Relaxed crystal structures

Rb3NaW2O8 (P-3m1), relaxed in HSE06:
{"group": "P-3m1", "cell": {"a": 6.236, "c": 7.965}, "sites": [["Rb", "1a", 0, 0, 0], ["Rb", "2d", "1/3", "2/3", 0.3359], ["Na", "1b", 0, 0, 0.5], ["W", "2d", "1/3", "2/3", 0.7755], ["O", "2d", "1/3", "2/3", -0.0034], ["O", "6i", 0.1796, 0.8204, 0.6955]]}

K3Na(SeO4)2 (P-3m1), relaxed in HSE06:
{"group": "P-3m1", "cell": {"a": 5.914, "c": 7.55}, "sites": [["K", "1a", 0, 0, 0], ["K", "2d", "1/3", "2/3", 0.3313], ["Na", "1b", 0, 0, 0.5], ["Se", "2d", "1/3", "2/3", 0.7756], ["O", "2d", "1/3", "2/3", 0.9901], ["O", "6i", 0.1835, 0.8165, 0.6975]]}

NaLi3(SO4)2 (C2), relaxed in HSE06:
{"group": "I2", "cell": {"a": 6.249, "b": 7.053, "c": 7.339, "beta": 93.81}, "sites": [["Na", "2a", 0, 0.157, 0], ["Li", "2b", 0.5, 0.3117, 0], ["Li", "4c", 0.7434, 0.2241, 0.5688], ["S", "4c", 0.8896, 0.4769, 0.2543], ["O", "4c", 0.0335, 0.3117, 0.2608], ["O", "4c", 0.016, 0.6545, 0.2649], ["O", "4c", 0.7511, 0.4641, 0.4078], ["O", "4c", 0.758, 0.4766, 0.0776]]}

NaLi3(SO4)2 (P2), relaxed in HSE06:
{"group": "P2", "cell": {"a": 4.702, "b": 7.218, "c": 4.951, "beta": 91.26}, "sites": [["Na", "1a", 0, 0, 0], ["Li", "1b", 0, 0.3414, 0.5], ["Li", "1b", 0, 0.7878, 0.5], ["Li", "1c", 0.5, 0.3328, 0], ["S", "1a", 0, 0.5689, 0], ["S", "1d", 0.5, 0.0745, 0.5], ["O", "2e", 0.1706, 0.6851, 0.1843], ["O", "2e", 0.1811, 0.4472, 0.833], ["O", "2e", 0.2988, 0.9614, 0.6499], ["O", "2e", 0.3321, 0.1933, 0.309]]}

NaLi3(SO4)2 (C2/m), relaxed in HSE06:
{"group": "C2/m", "cell": {"a": 8.531, "b": 5.683, "c": 6.147, "beta": 90.1}, "sites": [["Na", "2a", 0, 0, 0], ["Li", "2c", 0, 0, 0.5], ["Li", "4i", 0.6616, 0, 0.2618], ["S", "4i", 0.3585, 0, 0.2528], ["O", "4i", 0.2718, 0, 0.047], ["O", "4i", 0.2483, 0, 0.4363], ["O", "8j", 0.4626, 0.2089, 0.265]]}

NaLi3(SO4)2 (P1), relaxed in HSE06:
{"group": "P1", "cell": {"a": 4.981, "b": 4.833, "c": 8.836, "alpha": 90.34, "beta": 110.1, "gamma": 62.31}, "sites": [["Na", "1a", 0.5, 0.25, 0.23], ["Li", "1a", 0.7412, 0.1237, 0.6605], ["Li", "1a", 0.2518, 0.8872, 0.3956], ["Li", "1a", 0.1728, 0.4048, 0.8828], ["S", "1a", -0.0624, 0.0218, 0.0208], ["S", "1a", -0.0166, 0.5242, 0.516], ["O", "1a", 0.0758, 0.1207, 0.1745], ["O", "1a", 0.6104, 1.0784, 0.9991], ["O", "1a", 0.1572, 0.6838, 0.0327], ["O", "1a", 0.9104, 0.2063, 0.8773], ["O", "1a", 0.0215, 0.6504, 0.6696], ["O", "1a", 0.6931, 0.4766, 0.469], ["O", "1a", 0.2778, 0.2142, 0.5391], ["O", "1a", 0.9347, 0.7548, 0.3882]]}

NaLi3(SO4)2 (R-3m), relaxed in HSE06:
{"group": "R-3m", "cell": {"a": 5.816, "c": 13.739}, "sites": [["Na", "3a", 0, 0, 0], ["Li", "9d", 0.5, 0, 0.5], ["S", "6c", 0, 0, 0.3757], ["O", "6c", 0, 0, 0.2671], ["O", "18h", 0.8619, 0.1381, 0.4116]]}

NaLi3(SO4)2 (P-3), relaxed in HSE06:
{"group": "P-3", "cell": {"a": 5.016, "c": 6.86}, "sites": [["Na", "1a", 0, 0, 0], ["Li", "1b", 0, 0, 0.5], ["Li", "2d", "1/3", "2/3", 0.2586], ["S", "2d", "1/3", "2/3", 0.764], ["O", "2d", "1/3", "2/3", 0.977], ["O", "6g", 0.0712, 0.3747, 0.6929]]}

NaLi3(SO4)2 (C2), relaxed in HSE06:
{"group": "C2", "cell": {"a": 8.966, "b": 4.93, "c": 7.18, "beta": 100.26}, "sites": [["Na", "2a", 0, 0.96, 0], ["Li", "2b", 0, 0.0097, 0.5], ["Li", "4c", 0.1435, 0.4479, 0.7622], ["S", "4c", 0.3167, 0.9346, 0.7662], ["O", "4c", 0.1646, 0.83, 0.6807], ["O", "4c", 0.9348, 0.3072, 0.6753], ["O", "4c", 0.8219, 0.7305, 0.7435], ["O", "4c", 0.3437, 0.8619, 0.9676]]}

NaLi3(SO4)2 (P1), relaxed in HSE06:
{"group": "P1", "cell": {"a": 5.065, "b": 4.901, "c": 6.947, "alpha": 92.2, "beta": 89.46, "gamma": 92.57}, "sites": [["Na", "1a", 0.97, 0.05, 0.46], ["Li", "1a", 0.5043, 0.0122, 0.7554], ["Li", "1a", 0.4968, -0.025, 0.2069], ["Li", "1a", 0.0062, 0.534, 0.7577], ["S", "1a", 0.0073, 0.0413, -0.0184], ["S", "1a", 0.5127, 0.4776, 0.4985], ["O", "1a", 0.1269, 0.9392, 0.1553], ["O", "1a", 0.129, 0.9102, 0.8052], ["O", "1a", 0.0513, 0.3347, -0.0256], ["O", "1a", 0.722, 0.9579, -0.0209], ["O", "1a", 0.6621, 0.3697, 0.6606], ["O", "1a", 0.5916, 0.3359, 0.3202], ["O", "1a", 0.5741, 0.7772, 0.4898], ["O", "1a", 0.2283, 0.4327, 0.5363]]}

NaLi3(SO4)2 (P1), relaxed in HSE06:
{"group": "P1", "cell": {"a": 6.895, "b": 5.246, "c": 4.994, "alpha": 86.47, "beta": 90.57, "gamma": 89.73}, "sites": [["Na", "1a", 0.5, 0.8, 0.97], ["Li", "1a", 0.0533, 0.1217, 0.4487], ["Li", "1a", 0.2278, 0.332, 0.9397], ["Li", "1a", 0.7466, 0.7153, 0.4605], ["S", "1a", -0.0058, 0.8402, -0.0479], ["S", "1a", 0.4768, 0.2269, 0.4529], ["O", "1a", 0.1683, 0.6859, 0.91], ["O", "1a", 0.823, 0.7289, 0.8294], ["O", "1a", 0.0266, 0.1008, 0.8285], ["O", "1a", -0.0397, 0.8577, 0.2424], ["O", "1a", 0.2842, 0.2673, 0.3188], ["O", "1a", 0.6105, 0.4241, 0.349], ["O", "1a", 0.5469, 0.9707, 0.395], ["O", "1a", 0.4525, 0.2375, 0.7449]]}

NaLi3(SO4)2 (P-1), relaxed in HSE06:
{"group": "P-1", "cell": {"a": 5.371, "b": 5.09, "c": 7.803, "alpha": 82.5, "beta": 100.82, "gamma": 125.28}, "sites": [["Li", "1a", 0, 0, 0], ["Na", "1b", 0, 0, 0.5], ["Li", "2i", 0.2999, 0.6333, 0.1906], ["S", "2i", 0.3202, 0.6219, 0.7919], ["O", "2i", 0.2175, 0.4589, 0.9606], ["O", "2i", 0.3661, 0.4242, 0.6969], ["O", "2i", 0.6146, 0.9403, 0.8227], ["O", "2i", 0.0801, 0.66, 0.6937]]}
